Relaxed structures from a DFT study of these cases:
- the reaction Ni* + Cl* + CH3SH(g) → Ni(SCH3)* + HCl(g) at a top Ni atom (originally bonded to 5 Cl) on NiCl2(10-14)
- the reaction Ni(SCH3)* + Cl* → Ni vacancy + NiCl(SCH3)(g) at a top Ni atom (originally bonded to 5 Cl) on NiCl2(10-14)
- the reaction Ni* + 2 Cl* → Ni vacancy + NiCl2(g) at a top Ni atom (originally bonded to 5 Cl) on NiCl2(10-14)
- the reaction Ni* + 2 Cl* + CH3SH(g) → Ni vacancy + NiCl(SCH3)(g) + HCl(g) at a top Ni atom (originally bonded to 5 Cl) on NiCl2(10-14)
- the etch reaction NiCl2(s) + CH3SH(g) → NiCl(SCH3)(g) + HCl(g) of bulk NiCl2 (R-3m)
- a top Ni atom (originally bonded to 5 Cl) carrying 1 SCH3 (the surface has 1 Cl fewer) on NiCl2(10-14)

They can include metastable forms and reference structures, such as a clean host or a free molecule. Learned potentials proposed many of the starting structures, and made any amorphous part.

A slab (1 C, 47 Cl, 3 H, 24 Ni and 1 S atoms, net moment 48 μB), relaxed in r2SCAN+rVV10 with the first 18 atoms held:
76
Lattice="12.4831 0 0 -4.6805 11.5724 0 0 0 27.5" pbc="T T F"
Cl 9.55 1.821 6
Cl 6.689 3.749 6
Cl 3.828 5.678 6
Cl 0.968 7.607 6
Cl -1.893 9.536 6
Cl 7.73 11.464 6
Cl 4.924 1.132 6.312
Cl 2.064 3.06 6.312
Cl -0.797 4.989 6.312
Cl 8.825 6.918 6.312
Cl 5.965 8.847 6.312
Cl 3.104 10.775 6.312
Ni 7.295 1.563 6.384
Ni 4.435 3.492 6.384
Ni 1.574 5.42 6.384
Ni -1.287 7.349 6.384
Ni 8.336 9.278 6.384
Ni 5.475 11.207 6.384
Ni 4.868 1.045 8.721
Cl 7.233 1.454 8.704
Ni 2.009 2.977 8.724
Cl 4.374 3.384 8.697
Ni -0.854 4.908 8.725
Cl 1.506 5.318 8.696
Ni 8.766 6.834 8.721
Cl -1.364 7.252 8.696
Cl 3.552 8.353 8.731
Ni 5.904 8.76 8.713
Cl 8.258 9.179 8.704
Ni 3.046 10.686 8.713
Cl 5.403 11.102 8.707
Cl 2.512 0.649 8.785
Cl -0.343 2.58 8.806
Cl 9.281 4.501 8.782
Cl 6.417 6.429 8.752
Cl 0.695 10.288 8.75
Cl 4.857 0.977 11.106
Cl 2.016 2.945 11.102
Cl -0.89 4.903 11.104
Cl 4.01 5.92 11.127
Ni 6.367 6.357 11.141
Cl 8.708 6.795 11.107
Cl 1.123 7.863 11.126
Ni 3.482 8.25 11.106
Cl 5.833 8.684 11.108
Ni 0.644 10.213 11.139
Cl 3 10.59 11.107
Ni 2.498 0.614 11.182
Ni -0.34 2.582 11.215
Cl 6.9 4.027 11.198
Ni 9.253 4.47 11.181
Cl -1.715 9.838 11.197
Cl 0.134 0.238 11.338
Cl 9.796 2.138 11.34
H 4.827 10.353 13.328
Ni 3.906 5.772 13.443
Ni 1.029 7.714 13.443
Ni 6.833 3.961 13.518
Cl 3.374 8.088 13.513
Ni -1.748 9.746 13.516
Cl 0.633 10.1 13.548
Cl 2.572 0.561 13.588
Cl -0.252 2.709 13.577
Cl 9.181 4.522 13.587
Cl 6.268 6.3 13.55
Ni 0.212 0.277 13.686
Ni 9.804 2.229 13.69
Cl 1.643 5.522 13.809
Cl 4.574 3.628 13.867
Cl -1.208 7.527 13.866
Cl 7.519 1.826 13.985
Cl 8.5 9.58 13.984
C 4.991 10.493 14.392
S 10.669 0.391 14.645
H 5.521 9.633 14.799
H 4.036 10.621 14.898

A slab (1 C, 47 Cl, 3 H, 24 Ni and 1 S atoms, net moment 48 μB), relaxed in r2SCAN+rVV10 with the first 18 atoms held:
76
Lattice="12.4831 0 0 -4.6805 11.5724 0 0 0 27.5" pbc="T T F"
Cl 9.55 1.821 6
Cl 6.689 3.749 6
Cl 3.828 5.678 6
Cl 0.968 7.607 6
Cl -1.893 9.536 6
Cl 7.73 11.464 6
Cl 4.924 1.132 6.312
Cl 2.064 3.06 6.312
Cl -0.797 4.989 6.312
Cl 8.825 6.918 6.312
Cl 5.965 8.847 6.312
Cl 3.104 10.775 6.312
Ni 7.295 1.563 6.384
Ni 4.435 3.492 6.384
Ni 1.574 5.42 6.384
Ni -1.287 7.349 6.384
Ni 8.336 9.278 6.384
Ni 5.475 11.207 6.384
Ni 4.865 1.045 8.72
Cl 7.222 1.455 8.701
Ni 2.006 2.976 8.723
Cl 4.365 3.385 8.702
Ni -0.855 4.904 8.723
Cl 1.503 5.317 8.702
Ni 8.767 6.831 8.721
Cl -1.359 7.245 8.702
Ni 5.905 8.756 8.715
Cl 8.265 9.17 8.701
Ni 3.043 10.687 8.715
Cl 5.401 11.097 8.702
Cl 2.518 0.646 8.761
Cl -0.342 2.578 8.76
Cl 9.278 4.506 8.759
Cl 6.417 6.426 8.754
Cl 3.552 8.357 8.754
Cl 0.691 10.288 8.754
Cl 4.825 0.977 11.111
Cl 1.967 2.914 11.114
Cl -0.9 4.841 11.114
Ni 6.373 6.364 11.145
Cl 8.72 6.768 11.111
Ni 3.514 8.296 11.143
Cl 5.862 8.689 11.102
Ni 0.65 10.223 11.145
Cl 2.995 10.622 11.103
Cl 0.118 0.175 11.161
Ni 2.473 0.582 11.154
Cl 9.737 2.102 11.157
Ni -0.386 2.514 11.157
Cl 6.874 4.024 11.179
Ni 9.234 4.439 11.154
Cl 4.014 5.955 11.172
Cl 1.155 7.883 11.171
Cl -1.705 9.808 11.181
Ni 0.024 0.053 13.481
Ni 9.664 1.969 13.481
Ni 6.811 3.933 13.5
Ni 3.947 5.852 13.487
Ni 1.088 7.784 13.49
Ni -1.768 9.718 13.501
Cl 2.434 0.496 13.556
Cl -0.441 2.437 13.569
Cl 9.166 4.369 13.557
Cl 6.313 6.296 13.559
Cl 3.459 8.218 13.56
Cl 0.609 10.141 13.561
S 5.558 11.329 13.66
Cl 7.404 1.748 13.924
Cl 4.556 3.672 13.89
Cl 1.693 5.6 13.883
Cl -1.159 7.529 13.886
Cl 8.471 9.446 13.935
C 5.289 10.942 15.417
H 5.711 9.957 15.613
H 4.215 10.92 15.597
H 10.435 0.104 16.073

A slab (1 C, 47 Cl, 3 H, 24 Ni and 1 S atoms, net moment 48 μB), relaxed in r2SCAN+rVV10 with the first 18 atoms held:
76
Lattice="12.4831 0 0 -4.6805 11.5724 0 0 0 27.5" pbc="T T F"
Cl 9.55 1.821 6
Cl 6.689 3.749 6
Cl 3.828 5.678 6
Cl 0.968 7.607 6
Cl -1.893 9.536 6
Cl 7.73 11.464 6
Cl 4.924 1.132 6.312
Cl 2.064 3.06 6.312
Cl -0.797 4.989 6.312
Cl 8.825 6.918 6.312
Cl 5.965 8.847 6.312
Cl 3.104 10.775 6.312
Ni 7.295 1.563 6.384
Ni 4.435 3.492 6.384
Ni 1.574 5.42 6.384
Ni -1.287 7.349 6.384
Ni 8.336 9.278 6.384
Ni 5.475 11.207 6.384
Ni 4.859 1.046 8.718
Cl 7.217 1.458 8.7
Ni 2.002 2.974 8.728
Cl 4.359 3.385 8.704
Ni -0.854 4.899 8.729
Cl 1.502 5.316 8.707
Cl 6.42 6.426 8.747
Ni 8.77 6.826 8.719
Cl -1.356 7.239 8.703
Cl 3.556 8.361 8.746
Ni 5.91 8.758 8.712
Cl 8.27 9.165 8.7
Cl 0.69 10.291 8.747
Ni 3.044 10.691 8.712
Cl 5.403 11.1 8.7
Cl 2.511 0.646 8.76
Cl -0.339 2.582 8.772
Cl 9.281 4.498 8.757
Cl 0.108 0.145 11.146
Cl 4.808 0.975 11.111
Cl 9.713 2.083 11.14
Cl 1.965 2.901 11.132
Cl -0.91 4.837 11.132
Ni 6.379 6.362 11.134
Cl 8.726 6.75 11.11
Ni 3.521 8.306 11.13
Cl 5.87 8.691 11.095
Ni 0.646 10.228 11.134
Cl 2.993 10.629 11.096
Ni 2.454 0.565 11.153
Ni -0.383 2.518 11.196
Cl 6.863 4.016 11.162
Ni 9.225 4.416 11.15
Cl 4.021 5.963 11.155
Cl 1.159 7.893 11.156
Cl -1.707 9.796 11.164
Ni 9.579 1.868 13.464
S -0.626 2.16 13.52
Ni 6.783 3.903 13.478
Ni 3.982 5.887 13.468
Cl 6.331 6.281 13.547
Ni 1.109 7.826 13.471
Cl 3.478 8.243 13.538
Ni -1.784 9.679 13.479
Cl 0.59 10.149 13.55
Ni 7.771 11.511 13.472
Cl 2.389 0.445 13.564
Cl 9.139 4.306 13.564
Cl 5.462 11.182 13.733
Cl 1.731 5.651 13.826
Cl 7.324 1.697 13.861
Cl 4.526 3.687 13.884
Cl -1.134 7.504 13.883
Cl 8.453 9.355 13.866
H -0.38 4.158 14.806
C 0.001 3.144 14.895
H 1.088 3.148 14.861
H -0.35 2.685 15.819

A slab (1 C, 47 Cl, 3 H, 24 Ni and 1 S atoms, net moment 48 μB), relaxed in r2SCAN+rVV10 with the first 18 atoms held:
76
Lattice="12.4831 0 0 -4.6805 11.5724 0 0 0 27.5" pbc="T T F"
Cl 9.55 1.821 6
Cl 6.689 3.749 6
Cl 3.828 5.678 6
Cl 0.968 7.607 6
Cl -1.893 9.536 6
Cl 7.73 11.464 6
Cl 4.924 1.132 6.312
Cl 2.064 3.06 6.312
Cl -0.797 4.989 6.312
Cl 8.825 6.918 6.312
Cl 5.965 8.847 6.312
Cl 3.104 10.775 6.312
Ni 7.295 1.563 6.384
Ni 4.435 3.492 6.384
Ni 1.574 5.42 6.384
Ni -1.287 7.349 6.384
Ni 8.336 9.278 6.384
Ni 5.475 11.207 6.384
Ni 4.858 1.045 8.72
Cl 7.215 1.456 8.7
Ni 2 2.974 8.73
Cl 4.36 3.384 8.703
Ni -0.854 4.898 8.73
Cl 1.502 5.314 8.706
Cl 6.42 6.426 8.747
Ni 8.769 6.825 8.72
Cl -1.358 7.238 8.703
Cl 3.555 8.361 8.747
Ni 5.908 8.758 8.712
Cl 8.267 9.165 8.7
Cl 0.689 10.291 8.747
Ni 3.042 10.689 8.714
Cl 5.401 11.099 8.699
Cl 2.511 0.647 8.761
Cl -0.342 2.582 8.774
Cl 9.28 4.499 8.761
Cl 0.107 0.143 11.143
Cl 4.807 0.975 11.114
Cl 9.714 2.084 11.144
Cl 1.965 2.901 11.134
Cl -0.91 4.838 11.136
Ni 6.377 6.362 11.134
Cl 8.723 6.752 11.113
Ni 3.52 8.306 11.132
Cl 5.87 8.69 11.096
Ni 0.645 10.227 11.134
Cl 2.991 10.63 11.099
Ni 2.454 0.565 11.153
Ni -0.383 2.518 11.197
Cl 6.864 4.016 11.164
Ni 9.226 4.417 11.155
Cl 4.02 5.963 11.155
Cl 1.16 7.893 11.156
Cl -1.708 9.796 11.163
Ni 9.578 1.87 13.469
S -0.626 2.159 13.521
Ni 6.781 3.905 13.481
Ni 3.977 5.888 13.468
Cl 6.328 6.28 13.548
Ni 1.106 7.824 13.47
Cl 3.476 8.242 13.54
Ni -1.785 9.681 13.48
Ni 7.766 11.51 13.467
Cl 2.39 0.443 13.563
Cl 9.137 4.31 13.567
Cl 0.588 10.149 13.551
Cl 5.459 11.184 13.735
Cl 1.727 5.649 13.828
Cl 7.323 1.701 13.864
Cl 4.523 3.687 13.88
Cl -1.139 7.506 13.878
Cl 8.453 9.355 13.865
H 1.11 3.138 14.84
H -0.368 4.135 14.841
C 0.025 3.123 14.9
H -0.298 2.642 15.822

A slab (1 C, 47 Cl, 3 H, 24 Ni and 1 S atoms, net moment 48 μB), relaxed in r2SCAN+rVV10 with the first 18 atoms held:
76
Lattice="12.4831 0 0 -4.6805 11.5724 0 0 0 27.5" pbc="T T F"
Cl 9.55 1.821 6
Cl 6.689 3.749 6
Cl 3.828 5.678 6
Cl 0.968 7.607 6
Cl -1.893 9.536 6
Cl 7.73 11.464 6
Cl 4.924 1.132 6.312
Cl 2.064 3.06 6.312
Cl -0.797 4.989 6.312
Cl 8.825 6.918 6.312
Cl 5.965 8.847 6.312
Cl 3.104 10.775 6.312
Ni 7.295 1.563 6.384
Ni 4.435 3.492 6.384
Ni 1.574 5.42 6.384
Ni -1.287 7.349 6.384
Ni 8.336 9.278 6.384
Ni 5.475 11.207 6.384
Ni 4.866 1.044 8.717
Cl 7.226 1.456 8.701
Ni 2.006 2.975 8.721
Cl 4.363 3.386 8.702
Ni -0.856 4.904 8.721
Cl 1.504 5.316 8.702
Ni 8.767 6.83 8.718
Cl -1.358 7.244 8.701
Ni 5.906 8.756 8.715
Cl 8.263 9.172 8.701
Ni 3.042 10.687 8.713
Cl 5.403 11.095 8.702
Cl 2.514 0.646 8.758
Cl -0.342 2.577 8.76
Cl 9.278 4.501 8.759
Cl 6.415 6.427 8.753
Cl 3.554 8.356 8.751
Cl 0.691 10.286 8.752
Cl 4.824 0.978 11.107
Cl 1.965 2.911 11.113
Cl -0.897 4.84 11.112
Ni 6.373 6.362 11.142
Cl 8.72 6.769 11.107
Ni 3.512 8.296 11.14
Cl 5.861 8.686 11.102
Ni 0.648 10.222 11.143
Cl 2.995 10.619 11.099
Cl 0.118 0.173 11.158
Ni 2.473 0.58 11.152
Cl 9.739 2.1 11.16
Ni -0.387 2.512 11.156
Cl 6.871 4.024 11.178
Ni 9.234 4.438 11.152
Cl 4.011 5.955 11.17
Cl 1.156 7.879 11.169
Cl -1.707 9.807 11.178
Ni 0.023 0.053 13.482
Ni 9.664 1.97 13.483
Ni 6.812 3.932 13.498
Ni 3.948 5.851 13.486
Ni 1.083 7.782 13.486
Ni -1.768 9.717 13.497
Cl 2.432 0.493 13.555
Cl -0.437 2.436 13.567
Cl 9.169 4.37 13.553
Cl 6.312 6.295 13.558
Cl 3.458 8.215 13.558
Cl 0.61 10.14 13.556
S 5.558 11.327 13.655
Cl 7.403 1.751 13.935
Cl 4.554 3.673 13.886
Cl 1.695 5.598 13.877
Cl -1.163 7.526 13.887
Cl 8.468 9.448 13.929
C 5.276 10.904 15.401
H 5.659 9.898 15.569
H 4.202 10.919 15.58
H 10.451 0.029 16.076

A molecule (1 C, 1 Cl, 3 H, 1 Ni and 1 S atoms, net moment 2 μB), relaxed in r2SCAN+rVV10:
7
pbc="F F F"
Ni -0.446 -1.069 -1.586
Cl 1.01 -1.828 -2.835
S -1.367 -0.028 -0.04
C 0.004 0.631 0.961
H -0.404 1.395 1.619
H 0.435 -0.169 1.558
H 0.769 1.068 0.323

A molecule (1 C, 1 Cl, 3 H, 1 Ni and 1 S atoms), relaxed in r2SCAN+rVV10:
7
pbc="F F F"
Ni 1.326 -1.087 -1.054
Cl 1.808 -2.727 0.013
S 0.952 0.723 -0.324
C -0.772 0.755 0.239
H -0.841 0.186 1.167
H -1.459 0.354 -0.5
H -1.014 1.796 0.458
